Relaxed surfaces of MgMo2O4 (Fd-3m)

Miller indices refer to the conventional cell with roughly a = 9.0 Å. A slab's termination, or an adsorbate's site, needn't be the most stable one. Unless it was free, the lattice is the bulk crystal's, which may come from another functional.

A (211) slab (12 Mg, 24 Mo and 48 O atoms, net moment 4.7 μB), relaxed in r2SCAN+rVV10+U with the first 36 atoms held:
84
Lattice="6.1605 0 0 0 15.17 0 0 0 25.4217" pbc="T T F"
O 3.048 13.958 10.824
Mo 0.038 2.581 10.914
O 0.032 6.289 10.884
Mg 0 8.27 10.914
Mo 3.043 10.167 10.914
Mg 0 12.063 10.914
O 0.032 14.044 10.944
O 3.048 6.375 11.004
O 4.672 1.314 11.734
O 1.488 1.261 11.771
Mo 1.54 5.093 11.834
Mo 4.62 5.154 11.79
O 1.592 8.933 11.891
O 4.569 8.985 11.854
O 6.128 3.871 12.621
Mo 6.123 0.08 12.711
Mg 3.08 1.976 12.711
O 3.112 3.957 12.741
Mo 3.118 7.665 12.711
O 3.112 11.372 12.681
Mg 3.08 13.353 12.711
O 6.128 11.458 12.801
O 1.592 6.397 13.531
O 4.569 6.345 13.568
Mo 1.54 10.237 13.587
Mo 4.62 10.176 13.631
O 4.672 14.016 13.688
O 1.488 14.068 13.651
O 3.048 8.954 14.418
O 0.032 1.285 14.478
Mg 0 3.267 14.508
Mo 3.043 5.163 14.508
Mg 0 7.059 14.508
O 0.032 9.041 14.538
Mo 0.038 12.748 14.508
O 3.048 1.372 14.598
O 6.158 11.342 7.296
O 3.05 11.326 7.447
Mo 0.2 7.727 7.629
Mg 0.027 13.21 7.655
Mo 1.499 10.165 8.135
O 1.486 6.329 8.172
O 4.759 6.425 8.225
Mo 4.633 10.294 8.15
O 4.595 13.872 8.375
O 1.569 13.954 8.515
Mo 6.141 5.235 9.096
Mg 3.117 7.042 9.07
O 3.107 9.047 9.11
O 6.104 9.015 9.105
Mo 3.108 12.672 9.116
O 2.974 1.233 9.308
O 6.15 1.257 9.323
Mg 3.088 3.102 9.471
O 1.541 11.312 9.907
O 4.593 11.269 9.946
Mo 4.592 0.006 9.985
Mo 1.553 0.067 9.965
O 1.469 3.951 10.034
O 4.721 3.91 10.06
Mo 1.562 0.057 15.426
Mo 4.607 0.131 15.42
O 1.415 11.36 15.409
O 4.803 11.382 15.371
O 1.602 3.905 15.499
O 4.585 4.017 15.464
Mg 3.114 12.14 15.98
O 6.125 14.068 16.113
Mo 3.17 2.668 16.327
O 0.031 6.439 16.326
O 3.137 6.377 16.252
Mg 3.068 8.344 16.321
O 3.112 14.037 16.336
Mo 0.003 9.88 16.399
Mo 1.502 5.219 17.109
O 1.478 9.156 17.142
O 4.652 9.195 17.112
O 1.69 1.325 17.201
O 4.605 1.325 17.219
Mo 4.747 5.213 17.158
Mg 0.059 2.205 17.785
O 3.102 4.057 17.839
O 0.056 4.068 18.045
Mo 2.993 0.141 18.25

A (211) slab (12 Mg, 24 Mo and 48 O atoms, net moment 4 μB), relaxed in r2SCAN+rVV10+U with the first 42 atoms held:
84
Lattice="6.1605 0 0 0 15.17 0 0 0 26.249" pbc="T T F"
O 4.569 6.345 10.801
O 1.592 6.397 10.764
Mo 1.54 10.237 10.821
Mo 4.62 10.176 10.865
O 4.672 14.016 10.922
O 1.488 14.068 10.884
O 0.032 1.285 11.711
Mg 0 3.267 11.741
Mo 3.043 5.163 11.741
Mg 0 7.059 11.741
O 3.048 8.954 11.651
Mo 0.038 12.748 11.741
O 3.048 1.372 11.831
O 0.032 9.041 11.771
Mo 4.62 0.15 12.618
O 1.488 11.428 12.598
O 4.672 11.48 12.561
Mo 1.54 0.089 12.662
O 1.592 3.929 12.718
O 4.569 3.981 12.681
O 6.128 14.038 13.448
Mo 3.118 2.661 13.538
O 3.112 6.369 13.508
Mg 3.08 8.35 13.538
Mo 6.123 10.246 13.538
Mg 3.08 12.142 13.538
O 6.128 6.455 13.628
O 3.112 14.124 13.568
O 4.569 1.341 14.395
O 1.592 1.393 14.358
Mo 1.54 5.233 14.415
Mo 4.62 5.172 14.459
O 4.672 9.012 14.515
O 1.488 9.065 14.478
O 3.048 3.951 15.245
Mo 3.043 0.159 15.335
Mg 0 2.056 15.335
Mo 0.038 7.744 15.335
O 0.032 11.452 15.305
Mg 0 13.433 15.335
O 0.032 4.037 15.365
O 3.048 11.538 15.425
O 1.532 3.859 7.587
O 0.013 6.387 8.265
O 2.986 6.367 8.276
Mo 0.152 2.578 8.421
Mg 0.03 8.284 8.491
Mo 1.429 5.176 8.914
Mo 4.538 5.321 9.018
O 1.462 1.267 9.07
O 4.713 1.365 9.09
O 4.599 8.928 9.197
O 1.577 8.995 9.332
Mg 3.086 2.04 9.906
O 6.038 3.949 9.868
O 2.997 4.085 9.933
Mo 3.111 7.72 9.926
Mo 6.11 0.173 9.966
O 2.986 11.364 10.156
O 6.152 11.437 10.151
Mg 3.075 13.222 10.275
O 4.678 6.471 16.157
O 1.395 6.291 16.277
Mo 1.553 10.244 16.265
Mo 4.601 10.307 16.281
O 1.58 14.139 16.312
O 4.609 14.243 16.281
Mg 3 7.227 16.851
O 6.128 9.039 16.931
Mg 3.244 3.234 17.023
O 3.117 1.352 17.099
Mo 5.779 5.037 17.141
Mo 3.171 12.863 17.132
O 0.022 1.588 17.229
O 3.091 9.089 17.183
O 1.656 11.587 17.942
Mo 1.456 0.213 17.961
Mo 4.76 0.209 18.004
O 4.591 11.564 18.007
O 4.32 4.376 18.092
O 3.091 14.279 18.648
Mg 0.036 12.329 18.731
O 0.041 14.234 18.908
Mo 2.772 10.445 19.232

A (211) slab (12 Mg, 24 Mo and 48 O atoms), relaxed in r2SCAN+rVV10+U:
84
Lattice="6.1605 0 0 0 15.17 0 0 0 25.4444" pbc="T T F"
O 5.656 11.981 7.605
O 5.48 3.794 7.654
Mo 4.995 13.994 7.763
O 0.783 14.345 8.134
O 0.879 6.418 8.309
O 3.201 12.671 8.309
Mo 0.574 2.299 8.438
O 3.978 6.407 8.383
Mo 4.234 10.853 8.362
Mg 1.257 12.478 8.44
Mg 1.038 8.307 8.622
O 5.202 1.083 8.897
Mo 5.586 5.168 8.887
Mo 2.441 5.236 9.071
O 2.68 9.211 9.149
O 5.532 9.169 9.124
O 2.183 1.41 9.16
O 0.901 3.836 9.763
Mo 0.706 0.141 9.923
Mg 3.814 2.018 9.947
O 4.037 4.06 9.945
Mo 4.094 7.784 9.942
O 0.928 11.504 10.214
Mg 3.793 13.282 10.228
O 4.1 11.339 10.327
O 5.495 6.362 10.748
O 2.49 6.472 10.717
O 2.19 14.108 10.94
Mo 2.449 10.246 11.008
O 5.497 13.979 11.024
Mo 5.635 10.147 11.053
Mg 0.888 3.257 11.709
Mo 3.968 5.226 11.695
O 0.755 1.292 11.813
O 3.793 1.332 11.827
Mg 0.891 6.995 11.811
O 4.008 8.982 11.752
O 1.009 8.952 11.925
Mo 0.87 12.762 11.926
O 2.504 3.988 12.637
O 5.428 3.98 12.618
Mo 2.274 0.089 12.728
Mo 5.354 0.132 12.697
O 2.348 11.412 12.809
O 5.585 11.404 12.79
Mo 3.95 2.629 13.5
O 4.088 6.439 13.503
Mg 3.971 8.397 13.616
O 0.713 14.059 13.599
O 3.836 14.099 13.612
O 0.927 6.409 13.676
Mo 0.888 10.165 13.732
Mg 3.968 12.135 13.718
O 2.417 1.412 14.402
Mo 5.528 5.145 14.419
Mo 2.554 5.244 14.374
O 5.27 1.283 14.485
O 5.571 8.919 14.71
O 2.415 9.029 14.679
O 1.019 4.052 15.1
Mg 0.712 2.109 15.198
O 4.008 3.887 15.213
Mo 3.786 0.08 15.502
Mo 1.013 7.607 15.485
O 0.956 11.332 15.482
Mg 0.733 13.373 15.479
O 3.981 11.555 15.663
O 2.451 6.221 16.304
O 5.76 6.18 16.278
O 5.263 13.981 16.266
Mo 5.521 10.155 16.356
Mo 2.505 10.223 16.54
O 2.121 14.308 16.528
Mg 4.117 7.084 16.805
Mg 4.337 2.913 16.987
O 0.898 8.984 17.044
Mo 3.653 13.093 16.988
O 0.12 2.719 17.118
Mo 1.153 4.537 17.065
O 3.959 8.973 17.118
O 3.862 1.045 17.292
Mo 1.913 1.395 17.663
O 2.574 3.409 17.822
O 2.401 11.598 17.773

A (100) slab (8 Mg, 16 Mo and 32 O atoms), relaxed in r2SCAN+rVV10+U:
56
Lattice="6.1605 0 0 0 6.1605 0 0 0 32.4278" pbc="T T F"
O 0.17 5.45 7.334
O 3.161 6.08 7.311
Mo 4.86 0.142 7.789
Mg 1.723 5.463 8.484
Mo 6.071 2.331 9.416
O 1.574 0.916 9.649
Mo 3.2 2.369 9.568
O 1.582 3.769 9.556
O 4.621 3.848 9.561
O 4.672 0.748 9.672
Mg 4.655 5.297 10.83
O 3.089 2.295 11.629
O 0.081 2.373 11.685
Mo 1.599 3.842 11.729
Mo 1.524 0.82 11.767
O 0.126 5.372 11.883
O 3.019 5.438 11.878
Mg 4.673 2.316 12.874
O 1.606 0.737 13.92
O 1.547 3.903 13.879
Mo 0.049 5.436 14.002
Mo 3.1 5.369 14.001
O 4.625 0.725 14.064
O 4.682 3.918 14.055
Mg 1.57 2.33 15.086
O 3.163 5.438 16.142
O 6.139 5.368 16.141
Mo 4.692 0.782 16.206
Mo 4.609 3.863 16.2
O 3.162 2.287 16.265
O 6.138 2.357 16.263
Mg 1.571 5.409 17.32
O 4.675 3.804 18.341
O 4.618 0.836 18.351
Mo 0.039 2.286 18.403
Mo 3.09 2.354 18.404
O 1.592 0.821 18.526
O 1.534 3.815 18.485
Mg 4.629 5.394 19.531
O 3.015 2.288 20.522
O 0.122 2.354 20.526
Mo 1.617 3.897 20.638
Mo 1.542 0.759 20.676
O 3.06 5.45 20.72
O 0.053 5.372 20.777
Mg 4.647 2.212 21.575
O 4.63 3.824 22.732
O 4.681 0.763 22.844
O 1.567 3.992 22.756
Mo 6.102 5.445 22.838
O 1.56 0.684 22.85
Mo 3.232 5.407 22.989
Mg 1.418 2.378 23.922
Mo 4.442 3.219 24.616
O 2.972 2.366 25.071
O 6.141 2.997 25.094

A (111) slab (16 Mg, 32 Mo and 64 O atoms), relaxed in r2SCAN+rVV10+U with the first 34 atoms held:
112
Lattice="6.1605 0 0 0 10.7831 0 0 0 34.8045" pbc="T T F"
Mo 1.54 1.182 14.843
Mo 4.62 6.573 14.843
Mo 4.62 1.139 14.905
Mo 0.038 3.856 14.874
Mo 1.54 6.53 14.905
Mo 3.118 9.248 14.874
O 3.048 0.249 16.054
O 0.032 0.371 16.138
O 1.488 2.897 16.122
O 4.672 2.934 16.07
O 6.128 5.641 16.054
O 3.112 5.762 16.138
O 1.592 8.325 16.07
O 4.569 8.289 16.122
Mg 3.08 3.884 16.77
Mg 0 9.276 16.77
Mo 6.123 2.096 17.402
Mo 3.043 7.488 17.402
Mg 3.08 0.308 18.034
Mg 0 5.7 18.034
O 1.488 1.295 18.682
O 4.672 1.259 18.735
O 0.032 3.822 18.666
O 1.592 6.65 18.735
O 4.569 6.687 18.682
O 3.112 9.213 18.666
O 3.048 3.943 18.751
O 6.128 9.335 18.751
Mo 0.038 0.336 19.93
Mo 4.62 3.054 19.9
Mo 3.118 5.728 19.93
Mo 1.54 8.445 19.9
Mo 1.54 3.011 19.961
Mo 4.62 8.402 19.961
Mo 3.218 3.823 7.159
Mg 3.178 7.376 8.344
Mg 0.052 1.97 8.41
O 4.562 2.944 8.427
O 3.138 5.441 8.403
O 1.661 2.925 8.609
O 6.112 0.131 8.717
O 1.58 8.233 8.731
O 3.108 0.177 8.763
O 6.123 5.545 8.752
O 4.724 8.365 8.79
Mo 4.695 10.047 9.742
Mo 3.136 1.962 9.816
Mo 4.609 4.643 9.825
Mo 1.571 4.706 9.781
Mo 0.08 7.347 9.832
Mo 1.546 10.006 9.807
O 4.626 0.99 11.026
O 1.609 1.087 10.998
O 3.056 3.749 11.01
O 0.03 3.877 11.038
O 4.624 6.399 11.004
O 6.16 9.147 11.022
O 3.189 9.287 11.047
O 1.531 6.379 11.092
Mg 0.027 2.003 11.75
Mg 3.09 7.414 11.735
Mo 3.073 0.224 12.303
Mo 6.124 5.615 12.328
Mg 3.082 3.83 12.976
Mg 0.016 9.222 12.98
O 3.112 1.938 13.599
O 1.482 4.816 13.623
O 0.033 7.332 13.604
O 4.572 10.206 13.622
O 6.127 2.072 13.703
O 4.677 4.78 13.676
O 3.047 7.467 13.703
O 1.62 10.186 13.655
O 6.127 2.117 21.102
O 1.597 4.804 21.129
O 3.047 7.512 21.102
O 4.7 10.181 21.149
O 3.113 2.252 21.201
O 4.562 4.768 21.182
O 0.031 7.646 21.205
O 1.492 10.161 21.182
Mg 3.096 0.362 21.825
Mg 0.002 5.753 21.829
Mo 3.044 3.969 22.477
Mo 6.154 9.36 22.502
Mg 0.01 2.17 23.07
Mg 3.108 7.581 23.055
O 4.612 3.205 23.712
O 0.111 0.297 23.759
O 3.081 0.436 23.783
O 1.544 3.185 23.801
O 3.111 5.708 23.768
O 6.137 5.834 23.795
O 4.69 8.496 23.808
O 1.546 8.593 23.778
Mo 3.162 2.236 24.972
Mo 1.53 4.94 24.98
Mo 4.653 4.878 25.024
Mo 0.058 7.622 24.989
Mo 4.628 10.361 24.998
Mo 1.616 10.319 25.063
O 1.645 1.218 26.015
O 0.029 9.406 26.042
O 4.663 1.35 26.074
O 3.044 4.038 26.053
O 3.034 9.451 26.087
O 4.744 6.657 26.198
O 0.06 4.143 26.403
O 1.483 6.639 26.378
Mg 3.135 7.613 26.394
Mg 0.1 2.208 26.461
Mo 0.142 5.76 27.648
